Relaxed point defects in Hf3Ni4Si2Ge2 (Immm)

Each is one defect in a periodic cell, named by the atoms that it adds and removes. Nearby atoms may have rearranged, and its site needn't be the most stable one. Unless it was free, the lattice is the bulk crystal's, which may come from another functional.

One Hf vacancy (Ge16Hf23Ni32Si16), relaxed in r2SCAN:
87
Lattice="-7.7401 6.392 0 15.4802 0 0 0 0 -12.7097" pbc="T T T"
Hf -3.87 3.196 -11.123
Hf 0 3.176 -11.119
Hf 3.87 3.196 -11.123
Hf 7.74 3.216 -11.119
Ni 1.944 1.288 -10.504
Ni 5.807 1.273 -10.537
Ni 9.673 1.273 -10.537
Ni 13.536 1.288 -10.504
Ni -5.796 5.104 -10.504
Ni -1.933 5.119 -10.537
Ni 1.933 5.119 -10.537
Ni 5.796 5.104 -10.504
Ge 0 0 -10.143
Ge 3.873 0 -9.979
Ge 7.74 0 -9.977
Ge 11.607 0 -9.979
Ge -1.94 3.21 -9.08
Ge 1.94 3.21 -9.08
Ge 5.8 3.182 -9.08
Ge 9.68 3.182 -9.08
Ni 0 1.894 -8.576
Ni 7.74 4.498 -8.576
Ni 3.865 1.919 -8.526
Ni 7.74 1.924 -8.532
Ni 11.615 1.919 -8.526
Ni -3.875 4.473 -8.526
Ni 0 4.468 -8.532
Ni 3.875 4.473 -8.526
Hf 1.918 0 -7.967
Hf 13.563 0 -7.967
Hf 5.804 0 -7.949
Hf 9.676 0 -7.949
Si 0 1.24 -6.355
Si 3.86 1.23 -6.355
Si 7.74 1.239 -6.355
Si 11.62 1.23 -6.355
Hf -1.936 3.202 -6.355
Hf 1.936 3.202 -6.355
Hf 5.804 3.19 -6.355
Hf 9.676 3.19 -6.355
Si -3.88 5.162 -6.355
Si 0 5.153 -6.355
Si 3.88 5.162 -6.355
Si 7.74 5.152 -6.355
Hf 5.804 0 -4.761
Hf 9.676 0 -4.761
Hf 1.918 0 -4.743
Hf 13.563 0 -4.743
Ni 3.865 1.919 -4.184
Ni 7.74 1.924 -4.177
Ni 11.615 1.919 -4.184
Ni -3.875 4.473 -4.184
Ni 0 4.468 -4.177
Ni 3.875 4.473 -4.184
Ni 0 1.894 -4.134
Ni 7.74 4.498 -4.134
Ge -1.94 3.21 -3.63
Ge 1.94 3.21 -3.63
Ge 5.8 3.182 -3.63
Ge 9.68 3.182 -3.63
Ge 3.873 0 -2.73
Ge 7.74 0 -2.733
Ge 11.607 0 -2.73
Ge 0 0 -2.566
Ni 1.944 1.288 -2.206
Ni 5.807 1.273 -2.173
Ni 9.673 1.273 -2.173
Ni 13.536 1.288 -2.206
Ni -5.796 5.104 -2.206
Ni -1.933 5.119 -2.173
Ni 1.933 5.119 -2.173
Ni 5.796 5.104 -2.206
Hf -3.87 3.196 -1.587
Hf 0 3.176 -1.591
Hf 3.87 3.196 -1.587
Hf 7.74 3.216 -1.591
Hf 3.901 0 0
Hf 7.74 0 0
Hf 11.579 0 0
Si -1.88 1.919 0
Si 1.88 1.919 0
Si 5.8 1.976 0
Si 9.681 1.976 0
Si -1.94 4.416 0
Si 1.94 4.416 0
Si 5.86 4.473 0
Si 9.621 4.473 0

One Ni vacancy (Ge16Hf24Ni31Si16), relaxed in r2SCAN:
87
Lattice="-7.7401 6.392 0 15.4802 0 0 0 0 -12.7097" pbc="T T T"
Si 5.806 1.964 -12.708
Si 9.675 1.964 -12.708
Si -1.927 4.42 -12.686
Si 1.927 4.42 -12.686
Si 5.802 4.43 -12.704
Si 9.679 4.43 -12.704
Hf 0 6.387 -12.701
Hf 7.74 6.387 -12.696
Hf 0 3.144 -11.105
Hf -3.858 3.192 -11.098
Hf 3.858 3.192 -11.098
Hf 7.74 3.202 -11.111
Ni 1.961 1.256 -10.577
Ni 13.52 1.256 -10.577
Ni 5.809 1.27 -10.531
Ni 9.671 1.27 -10.531
Ni -5.825 5.122 -10.537
Ni -1.932 5.087 -10.491
Ni 1.932 5.087 -10.491
Ni 5.825 5.122 -10.537
Ge 0 0.103 -9.956
Ge -3.865 6.381 -9.986
Ge 0 6.386 -9.976
Ge 3.865 6.381 -9.986
Ge 5.807 3.208 -9.087
Ge 9.674 3.208 -9.087
Ge -1.87 3.093 -9.049
Ge 1.87 3.093 -9.049
Ni 0 4.429 -8.557
Ni 3.878 1.921 -8.521
Ni 7.74 1.926 -8.536
Ni 11.602 1.921 -8.521
Ni -3.854 4.467 -8.545
Ni 3.854 4.467 -8.545
Ni 7.74 4.503 -8.548
Hf 1.922 0.063 -7.964
Hf 13.558 0.063 -7.964
Hf -1.934 6.391 -7.955
Hf 1.934 6.391 -7.955
Si 7.74 1.23 -6.36
Si 0 1.297 -6.387
Hf 5.823 3.218 -6.362
Hf 9.657 3.218 -6.362
Si 0 5.134 -6.376
Si -3.887 5.174 -6.377
Si 3.887 5.174 -6.377
Si 7.74 5.202 -6.374
Si 3.887 1.238 -6.346
Si 11.593 1.238 -6.346
Hf -1.964 3.207 -6.336
Hf 1.964 3.207 -6.336
Hf 1.923 0.014 -4.757
Hf 13.557 0.014 -4.757
Hf -1.931 6.381 -4.762
Hf 1.931 6.381 -4.762
Ni 0 1.915 -4.16
Ni 3.867 1.925 -4.174
Ni 7.74 1.92 -4.187
Ni 11.613 1.925 -4.174
Ni -3.878 4.47 -4.205
Ni 0 4.472 -4.185
Ni 3.878 4.47 -4.205
Ni 7.74 4.473 -4.201
Ge -1.936 3.21 -3.612
Ge 1.936 3.21 -3.612
Ge 5.808 3.199 -3.629
Ge 9.672 3.199 -3.629
Ge 7.74 0.003 -2.728
Ge -3.868 6.384 -2.737
Ge 3.868 6.384 -2.737
Ge 7.74 6.378 -2.722
Ni 1.936 1.274 -2.186
Ni 5.803 1.275 -2.177
Ni 9.678 1.275 -2.177
Ni 13.544 1.274 -2.186
Ni -5.802 5.117 -2.169
Ni -1.929 5.121 -2.152
Ni 1.929 5.121 -2.152
Ni 5.802 5.117 -2.169
Hf -3.875 3.207 -1.596
Hf 0 3.193 -1.587
Hf 3.875 3.207 -1.596
Hf 7.74 3.196 -1.596
Si -1.95 1.955 -0.02
Si 1.95 1.955 -0.02
Hf -3.856 6.387 -0.004
Hf 3.856 6.387 -0.004

One Ge vacancy (Ge15Hf24Ni32Si16), relaxed in r2SCAN:
87
Lattice="-7.7401 6.392 0 15.4802 0 0 0 0 -12.7097" pbc="T T T"
Si -1.923 1.979 -12.695
Si 1.923 1.979 -12.695
Si 5.817 4.413 -12.695
Si 9.663 4.413 -12.695
Hf 0 0 -12.259
Hf 7.74 3.148 -11.099
Hf -3.87 3.196 -11.103
Hf 0 3.244 -11.099
Hf 3.87 3.196 -11.103
Ni 1.814 1.254 -10.52
Ni 5.768 1.266 -10.532
Ni 9.712 1.266 -10.532
Ni 13.666 1.254 -10.52
Ni -5.926 5.138 -10.52
Ni -1.972 5.126 -10.532
Ni 1.972 5.126 -10.532
Ni 5.926 5.138 -10.52
Ge 3.807 0 -9.991
Ge 7.74 0 -10.003
Ge 11.674 0 -9.991
Ge -1.93 3.189 -9.083
Ge 1.93 3.189 -9.083
Ge 5.81 3.203 -9.083
Ge 9.67 3.203 -9.083
Ni 0 1.895 -8.589
Ni 7.74 4.497 -8.589
Ni 3.876 1.921 -8.546
Ni 7.74 1.906 -8.537
Ni 11.604 1.921 -8.546
Ni -3.864 4.471 -8.546
Ni 0 4.486 -8.537
Ni 3.864 4.471 -8.546
Hf 1.828 0 -8.045
Hf 5.798 0 -7.971
Hf 9.682 0 -7.971
Hf 13.652 0 -8.045
Si 0 1.245 -6.369
Si 3.845 1.224 -6.382
Si 7.74 1.233 -6.359
Si 11.635 1.224 -6.382
Hf -1.94 3.206 -6.357
Hf 1.94 3.206 -6.357
Hf 5.8 3.186 -6.357
Hf 9.68 3.186 -6.357
Si 7.74 5.147 -6.369
Si -3.895 5.168 -6.382
Si 0 5.159 -6.359
Si 3.895 5.168 -6.382
Hf 1.922 0 -4.757
Hf 5.79 0 -4.77
Hf 9.69 0 -4.77
Hf 13.558 0 -4.757
Ni 0 1.908 -4.168
Ni 3.876 1.923 -4.205
Ni 7.74 1.928 -4.185
Ni 11.604 1.923 -4.205
Ni -3.864 4.469 -4.205
Ni 0 4.464 -4.185
Ni 3.864 4.469 -4.205
Ni 7.74 4.484 -4.168
Ge -1.937 3.185 -3.626
Ge 1.937 3.185 -3.626
Ge 5.804 3.207 -3.626
Ge 9.677 3.207 -3.626
Ge 0 0 -2.65
Ge 3.861 0 -2.736
Ge 7.74 0 -2.748
Ge 11.62 0 -2.736
Ni 5.805 1.273 -2.185
Ni 9.675 1.273 -2.185
Ni -1.935 5.119 -2.185
Ni 1.935 5.119 -2.185
Ni 1.931 1.274 -2.146
Ni 13.549 1.274 -2.146
Ni -5.809 5.118 -2.146
Ni 5.809 5.118 -2.146
Hf -3.87 3.196 -1.6
Hf 0 3.193 -1.591
Hf 3.87 3.196 -1.6
Hf 7.74 3.199 -1.591
Hf 3.847 0 -0.001
Hf 7.74 0 -0.015
Hf 11.633 0 -0.001
Si 5.794 1.95 -0.004
Si 9.686 1.95 -0.004
Si -1.946 4.442 -0.004
Si 1.946 4.442 -0.004

One Si vacancy (Ge16Hf24Ni32Si15), relaxed in r2SCAN:
87
Lattice="-7.7401 6.392 0 15.4802 0 0 0 0 -12.7097" pbc="T T T"
Si -1.947 1.96 -12.68
Si 1.947 1.96 -12.68
Si 5.804 1.961 -12.7
Si 9.676 1.961 -12.7
Si 5.803 4.432 -12.702
Si 9.677 4.432 -12.702
Hf -3.862 6.388 -12.687
Hf 3.862 6.388 -12.687
Hf -3.879 3.21 -11.11
Hf 0 3.217 -11.128
Hf 3.879 3.21 -11.11
Hf 7.74 3.2 -11.102
Ni -1.943 5.144 -10.562
Ni 1.943 5.144 -10.562
Ni 1.923 1.289 -10.517
Ni 5.79 1.287 -10.516
Ni 9.69 1.287 -10.516
Ni 13.557 1.289 -10.517
Ni -5.81 5.127 -10.525
Ni 5.81 5.127 -10.525
Ge 7.74 0.021 -9.986
Ge 7.74 6.387 -9.972
Ge 3.851 0.014 -9.947
Ge 11.63 0.014 -9.947
Ge -1.947 3.238 -9.108
Ge 1.947 3.238 -9.108
Ge 5.813 3.212 -9.068
Ge 9.667 3.212 -9.068
Ni 0 1.958 -8.611
Ni 3.869 1.947 -8.517
Ni 7.74 1.935 -8.513
Ni 11.611 1.947 -8.517
Ni -3.891 4.492 -8.508
Ni 0 4.488 -8.53
Ni 3.891 4.492 -8.508
Ni 7.74 4.495 -8.483
Hf 5.811 0.004 -7.946
Hf 9.669 0.004 -7.946
Hf 1.877 0.091 -7.896
Hf 13.604 0.091 -7.896
Hf -1.958 3.18 -6.394
Hf 1.958 3.18 -6.394
Si 3.9 1.249 -6.347
Si 7.74 1.239 -6.337
Si 11.581 1.249 -6.347
Hf 5.853 3.243 -6.333
Hf 9.627 3.243 -6.333
Si 0 5.148 -6.347
Si -3.885 5.172 -6.339
Si 3.885 5.172 -6.339
Si 7.74 5.263 -6.294
Ni 0 1.246 -6.235
Hf -1.934 6.383 -4.753
Hf 1.934 6.383 -4.753
Hf 1.938 0.046 -4.74
Hf 13.542 0.046 -4.74
Ni 3.897 1.908 -4.168
Ni 11.584 1.908 -4.168
Ni 0 4.361 -4.201
Ni -3.854 4.46 -4.162
Ni 3.854 4.46 -4.162
Ni 7.74 1.907 -4.148
Ni 7.74 4.488 -4.127
Ge -1.884 3.067 -3.668
Ge 1.884 3.067 -3.668
Ge 5.811 3.205 -3.605
Ge 9.669 3.205 -3.605
Ge 0 0.115 -2.756
Ge -3.859 6.372 -2.709
Ge 0 6.351 -2.738
Ge 3.859 6.372 -2.709
Ni 5.819 1.257 -2.169
Ni 9.661 1.257 -2.169
Ni -5.825 5.12 -2.157
Ni -1.931 5.064 -2.232
Ni 1.931 5.064 -2.232
Ni 5.825 5.12 -2.157
Ni 1.969 1.248 -2.114
Ni 13.512 1.248 -2.114
Hf 0 3.13 -1.608
Hf 3.859 3.183 -1.602
Hf 7.74 3.2 -1.577
Hf 11.621 3.183 -1.602
Hf 0 0.001 -0.01
Si -1.93 4.424 -0.026
Si 1.93 4.424 -0.026
Hf 0 6.39 -0.011
